Relaxed structures from a DFT study of Al substituting for Si at the coincidence interface of Si-terminated CoSi2(111) with Ta-terminated WC-type TaN(0001)

They can include metastable forms and reference structures, such as a clean host or a free molecule. Learned potentials proposed many of the starting structures, and made any amorphous part.

A periodic cell (AlCo35N36Si69Ta48), relaxed in r2SCAN with the first 45 atoms held:
189
Lattice="9.3964 3.255 0 -7.5171 6.51 0 -0.1639 0.9145 26.5371" pbc="T T T"
Si 1.687 0.742 0.128
Si -0.131 4.011 0.103
Si 3.576 4.045 0.129
Si 7.318 3.988 0.099
Si -3.946 4.058 0.101
Si -2.024 7.272 0.135
Si 1.707 7.274 0.096
N 1.868 2.199 21.622
N -0.972 2.737 21.575
N 6.531 3.838 21.599
N 3.727 4.382 21.619
N 0.939 4.903 21.608
N -1.88 5.462 21.583
N -4.708 6.033 21.604
N 5.61 6.568 21.572
N -2.832 8.194 21.626
N 2.803 7.103 21.67
N -0.011 7.632 21.677
N 1.852 9.805 21.669
Ta 0.573 3.221 23.025
Ta 5.259 4.99 23.018
Ta -3.072 6.56 23.031
Ta -2.212 3.837 23.082
Ta 8.086 4.396 23.073
Ta 2.438 5.461 23.113
Ta -0.325 5.97 23.085
Ta -5.94 7.055 23.11
Ta 4.397 7.661 23.074
Ta -1.253 8.77 23.114
Ta 3.425 2.756 23.169
Ta 1.547 8.18 23.328
Si 5.187 3.729 25.204
Si 1.699 3.808 25.207
Si 3.328 7.011 25.234
Si -0.369 7.232 25.238
Si -4.138 7.261 25.209
Si 1.672 10.322 25.232
Si -2.219 3.852 25.54
Co -0.35 2.758 25.626
Co -2.204 6.015 25.647
Co 5.301 6.028 25.629
Co -5.937 5.936 25.697
Co 1.456 6.027 25.702
Co -0.284 9.345 25.703
Co 3.421 2.764 26.134
Si -0.175 1.84 1.574
Si -5.81 5.098 1.585
Si -2.039 5.106 1.58
Si 1.7 5.107 1.587
Si 5.46 5.115 1.575
Si -0.164 8.367 1.588
Si 3.587 1.847 1.791
Co -3.922 4.022 2.344
Co -0.171 4.01 2.348
Co 7.341 4.029 2.344
Co 1.673 0.743 2.381
Co 3.586 4.057 2.381
Co -2.013 7.256 2.386
Co 1.707 7.275 2.351
Si -2.05 2.938 3.149
Si 3.591 6.217 3.147
Si 1.7 2.933 3.162
Si 5.476 2.942 3.151
Si -3.927 6.181 3.158
Si -0.147 6.169 3.161
Si 1.681 9.435 3.162
Si -3.928 4.021 4.663
Si -0.166 4.019 4.67
Si 3.586 4.017 4.686
Si 7.344 4.029 4.666
Si -5.814 7.268 4.686
Si -2.043 7.271 4.692
Si 1.701 7.275 4.672
Co -2.047 2.948 5.445
Co 5.475 2.934 5.436
Co -3.923 6.189 5.444
Co 3.582 6.188 5.43
Co 1.71 2.926 5.452
Co -0.169 6.183 5.457
Co 1.695 9.446 5.452
Si -0.178 1.853 6.215
Si 3.597 1.85 6.216
Si -2.045 5.107 6.243
Si 1.71 5.1 6.216
Si 5.47 5.109 6.196
Si -0.173 8.355 6.228
Si 3.587 8.357 6.177
Si 1.705 2.927 7.742
Si 5.486 2.95 7.723
Si -2.068 2.962 7.742
Si -3.894 6.208 7.73
Si 3.583 6.161 7.724
Si 1.699 9.438 7.742
Si -0.172 6.178 7.755
Co -0.213 1.869 8.538
Co 3.63 1.876 8.533
Co 1.704 5.079 8.527
Co 5.466 5.106 8.486
Co -0.187 8.348 8.545
Co 3.633 8.334 8.461
Co -2.049 5.12 8.583
Si -5.804 7.267 9.106
Si 1.738 7.272 9.215
Si -3.901 4.007 9.333
Si 3.588 4.035 9.332
Si 7.324 4.005 9.315
Si -0.18 4.033 9.354
Si -2.051 7.277 9.362
Si 3.662 8.34 10.714
Si -0.222 1.857 10.787
Si 3.574 1.861 10.785
Si -2.053 5.124 10.846
Si 1.713 5.089 10.784
Al 5.471 5.105 10.82
Si -0.178 8.365 10.788
Co -5.846 7.287 11.307
Co 1.802 7.312 11.482
Co 7.29 3.872 11.826
Co -0.194 4.103 11.805
Co 3.499 4.074 11.832
Co -3.796 4.011 11.92
Co -2.117 7.218 11.919
Si -0.027 6.359 12.085
Si 1.691 2.797 12.235
Si 5.311 2.929 12.182
Si 3.641 6.283 12.174
Si 1.831 9.508 12.232
Si -1.956 2.748 12.252
Si -4.204 6.217 12.261
Ta 5.323 4.939 14.116
Ta 3.436 2.784 14.299
Ta 8.131 4.355 14.339
Ta 2.451 5.455 14.311
Ta -5.954 7.121 14.273
Ta 4.389 7.671 14.342
Ta 0.543 3.31 14.419
Ta -2.212 3.901 14.428
Ta 1.548 8.113 14.356
Ta -1.209 8.677 14.367
Ta -0.383 5.978 14.451
Ta -3.1 6.574 14.451
N 3.743 4.385 15.74
N 1.867 2.222 15.797
N -0.983 2.745 15.85
N 6.559 3.845 15.765
N -4.718 6.024 15.821
N 5.601 6.559 15.786
N 2.803 7.075 15.815
N -2.818 8.197 15.845
N 1.869 9.791 15.795
N 0.917 4.912 15.873
N -1.911 5.475 15.921
N -0.006 7.625 15.872
Ta 3.431 2.759 17.249
Ta 5.302 4.925 17.212
Ta 0.609 3.29 17.281
Ta -2.221 3.832 17.285
Ta 8.123 4.377 17.257
Ta 2.491 5.465 17.258
Ta -0.327 6.009 17.311
Ta -3.158 6.562 17.297
Ta -5.972 7.095 17.253
Ta 4.357 7.636 17.258
Ta 1.553 8.178 17.281
Ta -1.269 8.73 17.273
N 1.867 2.207 18.717
N -0.963 2.744 18.721
N 6.553 3.842 18.703
N 3.74 4.382 18.703
N 0.931 4.923 18.729
N -1.896 5.466 18.735
N -4.726 6.011 18.719
N 5.608 6.548 18.704
N 2.798 7.095 18.732
N -0.011 7.643 18.745
N -2.837 8.193 18.727
N 1.86 9.802 18.728
Ta 5.299 4.923 20.146
Ta 3.427 2.756 20.182
Ta 0.612 3.291 20.164
Ta -2.214 3.837 20.162
Ta 8.118 4.372 20.171
Ta 2.491 5.469 20.184
Ta -0.321 6.01 20.191
Ta -3.151 6.558 20.17
Ta -5.974 7.094 20.183
Ta 4.36 7.645 20.172
Ta 1.548 8.18 20.231
Ta -1.27 8.722 20.188

A periodic cell (AlCo35N36Si69Ta48), relaxed in r2SCAN with the first 45 atoms held:
189
Lattice="9.3964 3.255 0 -7.5171 6.51 0 -0.1639 0.9145 26.5371" pbc="T T T"
Si 1.687 0.742 0.128
Si -0.131 4.011 0.103
Si 3.576 4.045 0.129
Si 7.318 3.988 0.099
Si -3.946 4.058 0.101
Si -2.024 7.272 0.135
Si 1.707 7.274 0.096
N 1.868 2.199 21.622
N -0.972 2.737 21.575
N 6.531 3.838 21.599
N 3.727 4.382 21.619
N 0.939 4.903 21.608
N -1.88 5.462 21.583
N -4.708 6.033 21.604
N 5.61 6.568 21.572
N -2.832 8.194 21.626
N 2.803 7.103 21.67
N -0.011 7.632 21.677
N 1.852 9.805 21.669
Ta 0.573 3.221 23.025
Ta 5.259 4.99 23.018
Ta -3.072 6.56 23.031
Ta -2.212 3.837 23.082
Ta 8.086 4.396 23.073
Ta 2.438 5.461 23.113
Ta -0.325 5.97 23.085
Ta -5.94 7.055 23.11
Ta 4.397 7.661 23.074
Ta -1.253 8.77 23.114
Ta 3.425 2.756 23.169
Ta 1.547 8.18 23.328
Si 5.187 3.729 25.204
Si 1.699 3.808 25.207
Si 3.328 7.011 25.234
Si -0.369 7.232 25.238
Si -4.138 7.261 25.209
Si 1.672 10.322 25.232
Si -2.219 3.852 25.54
Co -0.35 2.758 25.626
Co -2.204 6.015 25.647
Co 5.301 6.028 25.629
Co -5.937 5.936 25.697
Co 1.456 6.027 25.702
Co -0.284 9.345 25.703
Co 3.421 2.764 26.134
Si -0.181 1.844 1.574
Si -5.813 5.102 1.585
Si -2.044 5.111 1.581
Si 1.696 5.112 1.589
Si 5.456 5.119 1.576
Si -0.167 8.371 1.589
Si 3.582 1.855 1.792
Co -3.927 4.027 2.346
Co -0.178 4.014 2.35
Co 7.335 4.034 2.346
Co 1.668 0.749 2.38
Co 3.581 4.063 2.383
Co -2.018 7.263 2.387
Co 1.704 7.28 2.352
Si -2.057 2.942 3.155
Si 1.693 2.94 3.162
Si 5.469 2.95 3.158
Si -3.932 6.188 3.156
Si -0.152 6.175 3.159
Si 3.587 6.223 3.156
Si 1.675 9.441 3.163
Si 1.691 0.772 4.685
Si -3.937 4.032 4.667
Si -0.181 4.028 4.673
Si 3.575 4.031 4.69
Si 7.332 4.039 4.669
Si -2.054 7.289 4.694
Si 1.696 7.285 4.673
Co 5.46 2.955 5.447
Co -3.935 6.206 5.441
Co 3.577 6.199 5.443
Co 1.697 2.939 5.452
Co -2.063 2.953 5.456
Co -0.178 6.198 5.453
Co 1.685 9.458 5.453
Si -0.189 1.865 6.219
Si 3.582 1.865 6.22
Si -2.058 5.12 6.23
Si 1.698 5.113 6.216
Si 5.458 5.123 6.233
Si -0.186 8.37 6.226
Si 3.577 8.373 6.177
Si 1.688 2.947 7.743
Si 5.463 2.974 7.732
Si -3.912 6.228 7.729
Si 3.572 6.176 7.736
Si 1.682 9.461 7.743
Si -2.091 2.973 7.755
Si -0.188 6.198 7.751
Co -0.224 1.891 8.543
Co 3.609 1.901 8.54
Co -2.066 5.135 8.545
Co 1.692 5.099 8.526
Co 3.615 8.35 8.46
Co -0.213 8.377 8.54
Co 5.441 5.121 8.564
Si -5.818 7.282 9.114
Si 1.71 7.295 9.194
Si -3.915 4.034 9.345
Si 7.318 4.036 9.313
Si -2.073 7.29 9.346
Si 3.56 4.048 9.351
Si -0.198 4.063 9.362
Si 3.627 8.347 10.712
Si -0.205 1.898 10.793
Si 3.564 1.867 10.797
Si 1.686 5.123 10.781
Si 5.431 5.134 10.825
Si -0.227 8.413 10.784
Al -2.08 5.15 10.921
Co -5.857 7.28 11.317
Co 1.733 7.346 11.444
Co 7.256 3.965 11.736
Co 3.509 4.117 11.809
Co -3.889 3.93 11.902
Co -0.107 4.126 11.903
Co -2.18 7.327 12.01
Si -0.098 6.416 12.079
Si -1.964 2.808 12.223
Si 1.716 2.79 12.248
Si 5.319 3.002 12.175
Si 3.552 6.316 12.18
Si 1.773 9.528 12.226
Si -4.215 6.174 12.269
Ta 5.323 4.944 14.138
Ta 3.454 2.774 14.289
Ta 8.127 4.364 14.325
Ta 2.452 5.439 14.318
Ta -5.953 7.113 14.264
Ta 4.39 7.661 14.349
Ta 0.552 3.299 14.426
Ta -2.213 3.902 14.416
Ta -0.382 5.971 14.444
Ta 1.558 8.107 14.354
Ta -1.198 8.684 14.359
Ta -3.096 6.571 14.454
N 3.746 4.38 15.744
N 1.875 2.215 15.794
N -0.982 2.743 15.847
N 6.562 3.845 15.766
N -4.717 6.019 15.819
N 5.603 6.556 15.791
N 2.807 7.07 15.814
N -2.811 8.195 15.839
N 1.869 9.791 15.785
N 0.918 4.906 15.874
N -1.906 5.473 15.917
N -0.002 7.626 15.863
Ta 3.434 2.756 17.247
Ta 5.304 4.923 17.215
Ta -5.97 7.093 17.25
Ta 0.611 3.287 17.281
Ta -2.218 3.83 17.283
Ta 8.126 4.375 17.253
Ta 2.493 5.462 17.259
Ta -0.324 6.007 17.308
Ta -3.155 6.56 17.296
Ta 4.36 7.634 17.259
Ta 1.555 8.176 17.277
Ta -1.265 8.728 17.27
N 1.869 2.204 18.715
N -0.962 2.742 18.719
N 6.556 3.841 18.703
N 3.741 4.38 18.703
N 0.932 4.921 18.728
N -1.894 5.465 18.734
N -4.724 6.01 18.718
N 5.61 6.547 18.704
N 2.799 7.094 18.731
N -0.009 7.642 18.743
N -2.835 8.191 18.726
N 1.862 9.801 18.725
Ta 5.3 4.922 20.146
Ta 3.428 2.756 20.181
Ta 0.613 3.29 20.164
Ta -2.213 3.836 20.161
Ta 8.119 4.371 20.17
Ta 2.491 5.468 20.184
Ta -0.32 6.009 20.19
Ta -3.15 6.558 20.169
Ta -5.973 7.093 20.182
Ta 4.361 7.644 20.172
Ta 1.549 8.179 20.23
Ta -1.269 8.721 20.187

A periodic cell (AlCo35N36Si69Ta48), relaxed in r2SCAN with the first 45 atoms held:
189
Lattice="9.3964 3.255 0 -7.5171 6.51 0 -0.1639 0.9145 26.5371" pbc="T T T"
Si 1.687 0.742 0.128
Si -0.131 4.011 0.103
Si 3.576 4.045 0.129
Si 7.318 3.988 0.099
Si -3.946 4.058 0.101
Si -2.024 7.272 0.135
Si 1.707 7.274 0.096
N 1.868 2.199 21.622
N -0.972 2.737 21.575
N 6.531 3.838 21.599
N 3.727 4.382 21.619
N 0.939 4.903 21.608
N -1.88 5.462 21.583
N -4.708 6.033 21.604
N 5.61 6.568 21.572
N -2.832 8.194 21.626
N 2.803 7.103 21.67
N -0.011 7.632 21.677
N 1.852 9.805 21.669
Ta 0.573 3.221 23.025
Ta 5.259 4.99 23.018
Ta -3.072 6.56 23.031
Ta -2.212 3.837 23.082
Ta 8.086 4.396 23.073
Ta 2.438 5.461 23.113
Ta -0.325 5.97 23.085
Ta -5.94 7.055 23.11
Ta 4.397 7.661 23.074
Ta -1.253 8.77 23.114
Ta 3.425 2.756 23.169
Ta 1.547 8.18 23.328
Si 5.187 3.729 25.204
Si 1.699 3.808 25.207
Si 3.328 7.011 25.234
Si -0.369 7.232 25.238
Si -4.138 7.261 25.209
Si 1.672 10.322 25.232
Si -2.219 3.852 25.54
Co -0.35 2.758 25.626
Co -2.204 6.015 25.647
Co 5.301 6.028 25.629
Co -5.937 5.936 25.697
Co 1.456 6.027 25.702
Co -0.284 9.345 25.703
Co 3.421 2.764 26.134
Si -0.177 1.841 1.574
Si -5.811 5.096 1.585
Si -2.042 5.107 1.581
Si 1.698 5.107 1.588
Si 5.459 5.114 1.575
Si -0.164 8.367 1.589
Si 3.586 1.848 1.79
Co -3.925 4.02 2.345
Co -0.177 4.011 2.349
Co 7.34 4.03 2.345
Co 1.671 0.742 2.378
Co 3.585 4.057 2.381
Co -2.014 7.258 2.387
Co 1.707 7.273 2.353
Si -2.054 2.937 3.157
Si 1.696 2.934 3.156
Si 5.474 2.944 3.153
Si -3.928 6.18 3.151
Si -0.149 6.17 3.164
Si 3.59 6.215 3.156
Si 1.679 9.434 3.162
Si -3.931 4.014 4.665
Si -0.178 4.02 4.672
Si 3.582 4.02 4.686
Si 7.344 4.031 4.668
Si -5.818 7.267 4.682
Si -2.044 7.277 4.692
Si 1.7 7.271 4.676
Co 1.698 2.929 5.441
Co 5.474 2.946 5.439
Co -3.924 6.185 5.432
Co 3.583 6.185 5.444
Co -2.056 2.944 5.46
Co -0.174 6.185 5.462
Co 1.694 9.444 5.451
Si -0.182 1.851 6.217
Si 3.589 1.85 6.181
Si -2.051 5.106 6.246
Si 1.704 5.097 6.216
Si 5.466 5.111 6.233
Si -0.176 8.36 6.228
Si 3.587 8.359 6.176
Si 1.691 2.924 7.734
Si 5.482 2.961 7.727
Si -3.902 6.203 7.721
Si 3.578 6.154 7.737
Si 1.7 9.439 7.743
Si -2.08 2.958 7.757
Si -0.18 6.181 7.758
Co -0.222 1.865 8.541
Co 3.621 1.875 8.459
Co 1.695 5.078 8.526
Co 3.635 8.328 8.459
Co -0.191 8.357 8.543
Co -2.055 5.115 8.589
Co 5.455 5.112 8.566
Si -5.797 7.272 9.126
Si 1.728 7.272 9.202
Si 3.576 4.021 9.332
Si 7.316 4.007 9.321
Si -2.062 7.282 9.337
Si -3.906 4.014 9.352
Si -0.184 4.031 9.356
Si 3.637 8.334 10.704
Al 3.554 1.828 10.785
Si -0.237 1.864 10.787
Si 1.704 5.09 10.781
Si 5.432 5.105 10.831
Si -0.215 8.366 10.794
Si -2.061 5.133 10.857
Co -5.925 7.238 11.338
Co 1.769 7.32 11.458
Co 7.222 3.917 11.767
Co -0.197 4.103 11.809
Co 3.52 4.125 11.831
Co -3.826 3.962 11.861
Co -2.104 7.192 11.984
Si -0.032 6.354 12.083
Si -1.977 2.763 12.234
Si 1.686 2.79 12.233
Si 5.3 2.929 12.184
Si 3.605 6.308 12.178
Si 1.739 9.498 12.244
Si -4.223 6.18 12.265
Ta 5.326 4.941 14.134
Ta 3.437 2.786 14.286
Ta 8.123 4.36 14.335
Ta 2.457 5.452 14.32
Ta -5.964 7.118 14.262
Ta 4.395 7.668 14.345
Ta 0.545 3.312 14.418
Ta -2.211 3.902 14.416
Ta -0.38 5.979 14.449
Ta 1.555 8.105 14.369
Ta -1.203 8.682 14.366
Ta -3.099 6.581 14.451
N 3.745 4.383 15.743
N 1.868 2.221 15.791
N -0.984 2.746 15.847
N 6.559 3.847 15.77
N -4.719 6.023 15.819
N 5.604 6.559 15.79
N 2.81 7.073 15.819
N -2.817 8.2 15.841
N 1.867 9.793 15.792
N 0.92 4.911 15.874
N -1.911 5.478 15.917
N -0.004 7.627 15.872
Ta 3.432 2.759 17.246
Ta 5.303 4.925 17.216
Ta -5.971 7.096 17.25
Ta 0.609 3.29 17.279
Ta -2.219 3.833 17.283
Ta 8.124 4.378 17.256
Ta 2.493 5.464 17.261
Ta -0.326 6.009 17.311
Ta -3.158 6.563 17.295
Ta 4.359 7.637 17.259
Ta 1.554 8.179 17.283
Ta -1.268 8.73 17.273
N 1.868 2.207 18.715
N -0.963 2.744 18.72
N 6.554 3.842 18.704
N 3.741 4.381 18.704
N 0.931 4.923 18.729
N -1.896 5.467 18.734
N -4.726 6.012 18.718
N 5.61 6.549 18.704
N 2.799 7.095 18.733
N -0.01 7.643 18.745
N -2.837 8.193 18.726
N 1.861 9.803 18.727
Ta 5.3 4.923 20.146
Ta 3.427 2.756 20.181
Ta 0.612 3.291 20.163
Ta -2.213 3.837 20.161
Ta 8.119 4.372 20.171
Ta 2.491 5.469 20.184
Ta -0.321 6.01 20.191
Ta -3.15 6.559 20.169
Ta -5.973 7.094 20.182
Ta 4.36 7.645 20.173
Ta 1.549 8.18 20.231
Ta -1.27 8.722 20.188

A periodic cell (AlCo35N36Si69Ta48), relaxed in r2SCAN with the first 45 atoms held:
189
Lattice="9.3964 3.255 0 -7.5171 6.51 0 -0.1639 0.9145 26.5371" pbc="T T T"
Si 1.687 0.742 0.128
Si -0.131 4.011 0.103
Si 3.576 4.045 0.129
Si 7.318 3.988 0.099
Si -3.946 4.058 0.101
Si -2.024 7.272 0.135
Si 1.707 7.274 0.096
N 1.868 2.199 21.622
N -0.972 2.737 21.575
N 6.531 3.838 21.599
N 3.727 4.382 21.619
N 0.939 4.903 21.608
N -1.88 5.462 21.583
N -4.708 6.033 21.604
N 5.61 6.568 21.572
N -2.832 8.194 21.626
N 2.803 7.103 21.67
N -0.011 7.632 21.677
N 1.852 9.805 21.669
Ta 0.573 3.221 23.025
Ta 5.259 4.99 23.018
Ta -3.072 6.56 23.031
Ta -2.212 3.837 23.082
Ta 8.086 4.396 23.073
Ta 2.438 5.461 23.113
Ta -0.325 5.97 23.085
Ta -5.94 7.055 23.11
Ta 4.397 7.661 23.074
Ta -1.253 8.77 23.114
Ta 3.425 2.756 23.169
Ta 1.547 8.18 23.328
Si 5.187 3.729 25.204
Si 1.699 3.808 25.207
Si 3.328 7.011 25.234
Si -0.369 7.232 25.238
Si -4.138 7.261 25.209
Si 1.672 10.322 25.232
Si -2.219 3.852 25.54
Co -0.35 2.758 25.626
Co -2.204 6.015 25.647
Co 5.301 6.028 25.629
Co -5.937 5.936 25.697
Co 1.456 6.027 25.702
Co -0.284 9.345 25.703
Co 3.421 2.764 26.134
Si -0.176 1.84 1.574
Si -5.81 5.096 1.585
Si -2.04 5.106 1.582
Si 1.7 5.106 1.588
Si 5.46 5.115 1.576
Si -0.163 8.366 1.59
Si 3.589 1.848 1.792
Co -3.924 4.022 2.347
Co -0.174 4.009 2.35
Co 7.34 4.029 2.346
Co 1.674 0.742 2.379
Co 3.588 4.057 2.382
Co -2.012 7.257 2.39
Co 1.708 7.271 2.353
Si -2.053 2.937 3.155
Si 1.7 2.934 3.158
Si 5.476 2.942 3.159
Si -3.926 6.181 3.16
Si -0.147 6.168 3.166
Si 3.592 6.215 3.157
Si 1.681 9.432 3.157
Si -3.931 4.022 4.667
Si -0.172 4.016 4.673
Si 3.591 4.02 4.689
Si 7.342 4.028 4.668
Si -5.812 7.267 4.684
Si -2.041 7.275 4.697
Si 1.703 7.266 4.675
Co 1.714 2.929 5.443
Co 5.475 2.94 5.449
Co -3.921 6.191 5.448
Co 3.587 6.186 5.446
Co 1.697 9.438 5.442
Co -2.058 2.946 5.455
Co -0.171 6.179 5.465
Si -0.176 1.85 6.185
Si 3.596 1.852 6.22
Si 1.711 5.097 6.223
Si 5.468 5.108 6.235
Si -0.171 8.354 6.228
Si 3.589 8.359 6.18
Si -2.05 5.106 6.252
Si 1.712 2.926 7.737
Si 5.489 2.949 7.734
Si -3.898 6.212 7.738
Si 3.585 6.156 7.74
Si 1.706 9.433 7.735
Si -2.081 2.957 7.753
Si -0.176 6.174 7.763
Co -0.209 1.866 8.468
Co 3.633 1.88 8.537
Co 1.704 5.08 8.535
Co -0.185 8.347 8.544
Co 3.637 8.332 8.463
Co -2.058 5.115 8.595
Co 5.455 5.095 8.567
Si -5.816 7.273 9.137
Si 1.739 7.275 9.214
Si -3.902 4 9.348
Si -0.184 4.03 9.349
Si 3.574 4.026 9.347
Si 7.335 4.008 9.309
Si -2.047 7.271 9.364
Si 3.671 8.338 10.713
Si 3.594 1.839 10.785
Al -0.187 1.857 10.791
Si 1.7 5.094 10.792
Si 5.465 5.076 10.83
Si -0.177 8.373 10.784
Si -2.042 5.114 10.866
Co -5.766 7.246 11.352
Co 1.807 7.321 11.477
Co -3.812 3.925 11.843
Co 7.231 3.883 11.814
Co 3.527 4.083 11.802
Co -0.18 4.153 11.887
Co -2.1 7.209 11.918
Si -0.015 6.397 12.104
Si -1.969 2.754 12.245
Si 1.718 2.793 12.239
Si 5.301 2.915 12.185
Si 3.63 6.271 12.157
Si 1.826 9.509 12.229
Si -4.138 6.131 12.267
Ta 5.325 4.943 14.127
Ta 3.436 2.79 14.301
Ta 8.132 4.357 14.324
Ta 2.449 5.45 14.3
Ta -5.946 7.114 14.266
Ta 4.394 7.662 14.333
Ta 0.542 3.307 14.415
Ta -2.214 3.906 14.418
Ta 1.551 8.111 14.354
Ta -1.209 8.682 14.367
Ta -0.393 5.977 14.454
Ta -3.099 6.587 14.467
N 3.742 4.388 15.741
N 1.869 2.221 15.795
N -0.984 2.746 15.846
N 6.563 3.849 15.762
N -4.718 6.02 15.819
N 5.601 6.559 15.786
N 2.806 7.074 15.807
N -2.818 8.206 15.85
N 1.87 9.792 15.787
N 0.915 4.911 15.868
N -1.913 5.477 15.921
N -0.005 7.628 15.869
Ta 3.431 2.76 17.25
Ta 5.302 4.926 17.213
Ta -5.972 7.095 17.25
Ta 0.609 3.29 17.278
Ta -2.22 3.832 17.284
Ta 8.124 4.378 17.253
Ta 2.491 5.465 17.255
Ta -0.326 6.01 17.311
Ta -3.158 6.563 17.3
Ta 4.357 7.636 17.255
Ta 1.554 8.179 17.278
Ta -1.268 8.731 17.273
N 1.867 2.207 18.715
N -0.963 2.744 18.719
N 6.554 3.843 18.702
N 3.74 4.383 18.702
N 0.931 4.923 18.727
N -1.896 5.466 18.735
N -4.727 6.011 18.718
N 5.608 6.549 18.703
N 2.798 7.095 18.73
N -0.01 7.644 18.744
N -2.837 8.194 18.728
N 1.86 9.802 18.725
Ta 5.299 4.924 20.145
Ta 3.426 2.757 20.182
Ta 0.612 3.291 20.163
Ta -2.214 3.837 20.161
Ta 8.119 4.372 20.17
Ta 2.491 5.47 20.183
Ta -0.321 6.01 20.19
Ta -3.15 6.559 20.17
Ta -5.974 7.094 20.182
Ta 4.36 7.645 20.171
Ta 1.549 8.18 20.23
Ta -1.27 8.722 20.188

A periodic cell (AlCo35N36Si69Ta48), relaxed in r2SCAN with the first 45 atoms held:
189
Lattice="9.3964 3.255 0 -7.5171 6.51 0 -0.1639 0.9145 26.5371" pbc="T T T"
Si 1.687 0.742 0.128
Si -0.131 4.011 0.103
Si 3.576 4.045 0.129
Si 7.318 3.988 0.099
Si -3.946 4.058 0.101
Si -2.024 7.272 0.135
Si 1.707 7.274 0.096
N 1.868 2.199 21.622
N -0.972 2.737 21.575
N 6.531 3.838 21.599
N 3.727 4.382 21.619
N 0.939 4.903 21.608
N -1.88 5.462 21.583
N -4.708 6.033 21.604
N 5.61 6.568 21.572
N -2.832 8.194 21.626
N 2.803 7.103 21.67
N -0.011 7.632 21.677
N 1.852 9.805 21.669
Ta 0.573 3.221 23.025
Ta 5.259 4.99 23.018
Ta -3.072 6.56 23.031
Ta -2.212 3.837 23.082
Ta 8.086 4.396 23.073
Ta 2.438 5.461 23.113
Ta -0.325 5.97 23.085
Ta -5.94 7.055 23.11
Ta 4.397 7.661 23.074
Ta -1.253 8.77 23.114
Ta 3.425 2.756 23.169
Ta 1.547 8.18 23.328
Si 5.187 3.729 25.204
Si 1.699 3.808 25.207
Si 3.328 7.011 25.234
Si -0.369 7.232 25.238
Si -4.138 7.261 25.209
Si 1.672 10.322 25.232
Si -2.219 3.852 25.54
Co -0.35 2.758 25.626
Co -2.204 6.015 25.647
Co 5.301 6.028 25.629
Co -5.937 5.936 25.697
Co 1.456 6.027 25.702
Co -0.284 9.345 25.703
Co 3.421 2.764 26.134
Si -0.169 1.837 1.575
Si -5.801 5.095 1.586
Si -2.033 5.103 1.581
Si 1.707 5.104 1.588
Si 5.468 5.112 1.576
Si -0.155 8.363 1.588
Si 3.599 1.845 1.792
Co -3.914 4.019 2.347
Co -0.165 4.005 2.35
Co 7.349 4.025 2.345
Co 1.684 0.741 2.379
Co 3.595 4.055 2.383
Co -2.003 7.253 2.388
Co 1.718 7.27 2.353
Si -2.042 2.932 3.157
Si 1.71 2.93 3.163
Si 5.486 2.939 3.156
Si -3.915 6.177 3.159
Si -0.136 6.164 3.16
Si 3.603 6.212 3.157
Si 1.693 9.431 3.156
Si -3.909 4.012 4.668
Si -0.153 4.005 4.673
Si 3.603 4.014 4.691
Si 7.362 4.021 4.667
Si -5.789 7.264 4.685
Si -2.022 7.267 4.694
Si 1.725 7.265 4.675
Co 5.49 2.934 5.442
Co -3.899 6.183 5.446
Co 3.608 6.18 5.447
Co 1.723 9.441 5.441
Co -2.035 2.933 5.458
Co 1.728 2.92 5.454
Co -0.146 6.17 5.453
Si -0.157 1.843 6.217
Si 3.616 1.844 6.218
Si -2.022 5.095 6.241
Si 1.732 5.091 6.223
Si 5.489 5.099 6.235
Si -0.149 8.349 6.2
Si 3.61 8.353 6.182
Si 1.734 2.92 7.746
Si 5.514 2.941 7.731
Si -3.862 6.194 7.734
Si 3.616 6.152 7.742
Si 1.737 9.424 7.735
Si -2.047 2.94 7.754
Si -0.138 6.164 7.755
Co -0.183 1.856 8.538
Co 3.658 1.859 8.535
Co 1.743 5.076 8.534
Co -0.147 8.339 8.483
Co 3.67 8.323 8.468
Co -2.018 5.095 8.575
Co 5.488 5.09 8.566
Si -5.777 7.257 9.114
Si -3.867 3.998 9.349
Si -0.141 4.024 9.349
Si 3.612 4.005 9.339
Si 7.362 3.983 9.319
Si -2.007 7.258 9.345
Si 1.766 7.268 9.256
Si 3.692 8.33 10.717
Si 3.62 1.811 10.79
Si -0.183 1.852 10.786
Si -2.005 5.114 10.841
Si 1.763 5.086 10.788
Si 5.511 5.074 10.825
Al -0.136 8.361 10.81
Co -5.813 7.27 11.318
Co 1.905 7.283 11.571
Co -3.767 3.942 11.843
Co 7.275 3.949 11.83
Co 3.573 4.041 11.786
Co -0.135 4.093 11.778
Co -2.086 7.15 11.956
Si 0.048 6.326 12.115
Si 1.733 2.791 12.231
Si 5.351 2.889 12.177
Si 3.712 6.214 12.152
Si 1.832 9.521 12.231
Si -1.898 2.78 12.251
Si -4.16 6.161 12.261
Ta 5.32 4.938 14.131
Ta 3.443 2.791 14.298
Ta 8.13 4.365 14.342
Ta 2.437 5.454 14.286
Ta -5.952 7.122 14.266
Ta 4.377 7.667 14.315
Ta 1.536 8.115 14.349
Ta 0.54 3.312 14.406
Ta -2.227 3.901 14.425
Ta -1.209 8.679 14.373
Ta -0.399 5.979 14.464
Ta -3.108 6.584 14.465
N 3.74 4.39 15.737
N 1.865 2.224 15.79
N -0.987 2.749 15.846
N 6.557 3.85 15.769
N -4.727 6.02 15.815
N 5.593 6.563 15.784
N 2.793 7.077 15.802
N -2.823 8.204 15.848
N 1.866 9.793 15.791
N 0.913 4.913 15.866
N -1.922 5.477 15.926
N -0.011 7.626 15.876
Ta 3.427 2.761 17.248
Ta 5.298 4.928 17.213
Ta -5.976 7.096 17.249
Ta 0.606 3.291 17.276
Ta -2.225 3.834 17.286
Ta 8.121 4.379 17.256
Ta 2.488 5.466 17.251
Ta -0.331 6.009 17.313
Ta -3.164 6.563 17.3
Ta 4.352 7.636 17.25
Ta 1.549 8.179 17.278
Ta -1.272 8.732 17.276
N 1.865 2.208 18.714
N -0.965 2.745 18.719
N 6.551 3.844 18.704
N 3.737 4.384 18.701
N 0.929 4.924 18.726
N -1.899 5.467 18.737
N -4.73 6.011 18.717
N 5.604 6.55 18.703
N 2.795 7.096 18.728
N -0.013 7.644 18.745
N -2.84 8.194 18.728
N 1.858 9.803 18.726
Ta 5.297 4.924 20.145
Ta 3.425 2.757 20.181
Ta 0.611 3.292 20.163
Ta -2.215 3.838 20.161
Ta 8.117 4.373 20.171
Ta 2.489 5.47 20.182
Ta -0.322 6.01 20.191
Ta -3.152 6.559 20.17
Ta -5.975 7.094 20.181
Ta 4.358 7.645 20.17
Ta 1.547 8.18 20.23
Ta -1.272 8.723 20.189
